Relaxed surfaces of MoTa3S6 (P63/mcm)

Miller indices refer to the conventional cell with roughly a = 5.7 Å, c = 12.3 Å. A slab's termination, or an adsorbate's site, needn't be the most stable one. Unless it was free, the lattice is the bulk crystal's, which may come from another functional.

A (0001) slab (4 Mo, 24 S and 12 Ta atoms), relaxed in r2SCAN+rVV10:
40
Lattice="5.7357 0 0 0 9.93 0 0 0 27.2841" pbc="T T F"
Mo 2.914 4.965 7.575
S 3.807 0 9.005
S 0.957 1.651 8.997
S 3.855 3.263 8.997
S 0.91 4.965 8.984
S 3.855 6.667 8.997
S 0.957 8.279 8.997
Ta 5.726 0 10.55
Ta 2.843 1.642 10.574
Ta 0.026 3.299 10.58
Ta 2.866 4.965 10.583
Ta 0.026 6.631 10.58
Ta 2.843 8.288 10.574
S 3.802 0 12.144
S 3.836 3.292 12.128
S 0.938 4.965 12.146
S 3.836 6.638 12.128
S 0.959 1.66 12.157
S 0.959 8.27 12.157
Mo 5.724 0 13.648
Mo 2.88 4.965 13.637
S 1.93 0 15.14
S 1.909 3.305 15.129
S 4.802 4.965 15.142
S 1.909 6.625 15.129
S 4.768 1.673 15.157
S 4.768 8.257 15.157
Ta 0.002 0 16.703
Ta 2.842 1.666 16.706
Ta 0.025 3.323 16.712
Ta 2.878 4.965 16.736
Ta 0.025 6.607 16.712
Ta 2.842 8.264 16.706
S 1.958 0 18.302
S 4.749 1.702 18.289
S 1.911 3.314 18.288
S 4.797 4.965 18.28
S 1.911 6.616 18.288
S 4.749 8.228 18.289
Mo 5.69 0 19.71

A (0001) slab (4 Mo, 24 S and 12 Ta atoms), relaxed in r2SCAN+rVV10 with the first 20 atoms held:
40
Lattice="5.7357 0 0 0 9.93 0 0 0 25.768" pbc="T T F"
Ta 5.732 0 10.546
Ta 2.867 1.658 10.546
Ta 5.735 3.307 10.546
Ta 2.864 4.965 10.546
Ta 5.735 6.623 10.546
Ta 2.867 8.272 10.546
S 3.804 0 12.126
S 0.968 1.67 12.124
S 3.836 3.295 12.124
S 0.936 4.965 12.126
S 3.836 6.635 12.124
S 0.968 8.26 12.124
Mo 0 0 13.642
Mo 2.868 4.965 13.642
S 1.932 0 15.158
S 4.768 1.67 15.16
S 1.9 3.295 15.16
S 4.8 4.965 15.158
S 1.9 6.635 15.16
S 4.768 8.26 15.16
Mo 5.723 0 7.482
Mo 2.856 4.965 7.482
S 3.77 0 8.959
S 0.981 1.701 8.957
S 3.849 3.264 8.957
S 0.902 4.965 8.959
S 3.849 6.666 8.957
S 0.981 8.229 8.957
Ta 5.732 0 16.738
Ta 2.867 1.654 16.732
Ta 5.734 3.311 16.732
Ta 2.864 4.965 16.738
Ta 5.734 6.619 16.732
Ta 2.867 8.276 16.732
S 1.914 0 18.287
S 4.776 1.66 18.288
S 1.908 3.305 18.288
S 4.782 4.965 18.287
S 1.908 6.625 18.288
S 4.776 8.27 18.288

A (11-24) slab (12 Mo, 72 S and 36 Ta atoms), relaxed in r2SCAN+rVV10:
120
Lattice="9.93 0 0 0 16.8808 0 0 0 26.1933" pbc="T T F"
S 4.965 0.173 7.238
S 3.336 9.206 7.234
S 6.594 9.206 7.234
S 1.694 5.331 7.398
S 4.965 5.3 7.385
S 8.236 5.331 7.398
S 0 9.134 7.516
Mo 4.965 2.626 7.721
Mo 4.965 10.828 7.865
S 1.678 0.113 7.986
S 8.252 0.113 7.986
Ta 3.308 7.034 8.082
Ta 6.622 7.034 8.082
S 0 12.895 8.133
S 3.323 12.917 8.076
S 6.607 12.917 8.076
Ta 0 6.916 8.16
Ta 0 15.285 8.154
Ta 3.512 15.334 8.151
Ta 6.418 15.334 8.151
S 0 3.128 9.466
S 3.281 3.111 9.499
S 6.649 3.111 9.499
Mo 0 0.657 9.809
S 1.741 7.403 9.848
S 4.965 7.408 9.775
S 8.189 7.403 9.848
Ta 1.67 4.924 9.935
Ta 4.965 4.918 9.921
Ta 8.26 4.924 9.935
Mo 0 9.094 9.917
Ta 1.661 13.324 9.944
Ta 8.269 13.324 9.944
Ta 4.965 13.286 9.979
S 4.965 10.811 10.289
S 1.674 10.87 10.25
S 8.256 10.87 10.25
S 3.309 15.131 10.449
S 6.621 15.131 10.449
S 0 15.112 10.488
S 1.664 1.097 11.617
S 4.965 1.087 11.638
S 8.266 1.097 11.617
S 3.31 5.349 11.728
S 6.62 5.349 11.728
S 0 5.368 11.684
Ta 0 2.921 11.979
Ta 3.303 2.907 11.981
Ta 6.627 2.907 11.981
Mo 4.965 7.116 12.127
Ta 3.313 11.335 12.07
Ta 6.617 11.335 12.07
Ta 0 11.36 12.057
Mo 4.965 15.532 12.125
S 0 8.919 12.443
S 3.301 8.897 12.44
S 6.629 8.897 12.44
S 1.683 13.142 12.407
S 4.965 13.123 12.449
S 8.247 13.142 12.407
S 4.965 3.403 13.749
S 0 16.081 13.744
S 1.664 3.426 13.752
S 8.266 3.426 13.752
S 3.282 16.062 13.786
S 6.648 16.062 13.786
Ta 1.652 0.988 14.123
Ta 4.965 0.963 14.136
Ta 8.278 0.988 14.123
Mo 0 5.207 14.066
Mo 0 13.671 14.068
Ta 1.662 9.416 14.212
Ta 4.965 9.402 14.214
Ta 8.268 9.416 14.212
S 1.655 6.974 14.464
S 4.965 6.955 14.509
S 8.275 6.974 14.464
S 0 11.236 14.555
S 3.301 11.226 14.575
S 6.629 11.226 14.575
S 1.656 14.073 15.743
S 4.965 14.092 15.705
S 8.274 14.073 15.743
S 0 1.511 15.904
S 3.291 1.453 15.942
S 6.639 1.453 15.942
Ta 0 15.917 16.214
Ta 3.304 15.879 16.249
Ta 6.626 15.879 16.249
Mo 4.965 3.229 16.276
S 3.224 4.92 16.345
S 6.706 4.92 16.345
Ta 0 7.404 16.271
Ta 3.295 7.399 16.257
Ta 6.635 7.399 16.257
S 0 4.915 16.418
Mo 4.965 11.666 16.384
S 1.684 9.212 16.694
S 4.965 9.195 16.727
S 8.246 9.212 16.694
Ta 4.965 5.407 18.032
Ta 1.453 13.869 18.042
Ta 4.965 13.919 18.039
Ta 8.477 13.869 18.042
Ta 1.658 5.289 18.111
Ta 8.272 5.289 18.111
S 1.642 16.287 18.116
S 4.965 16.309 18.06
S 8.288 16.287 18.116
S 3.287 12.21 18.206
S 6.643 12.21 18.206
Mo 0 1.495 18.328
Mo 0 9.697 18.472
S 4.965 3.189 18.677
S 0 7.022 18.808
S 3.272 6.992 18.794
S 6.658 6.992 18.794
S 1.629 3.117 18.959
S 8.301 3.117 18.959
S 0 12.15 18.955
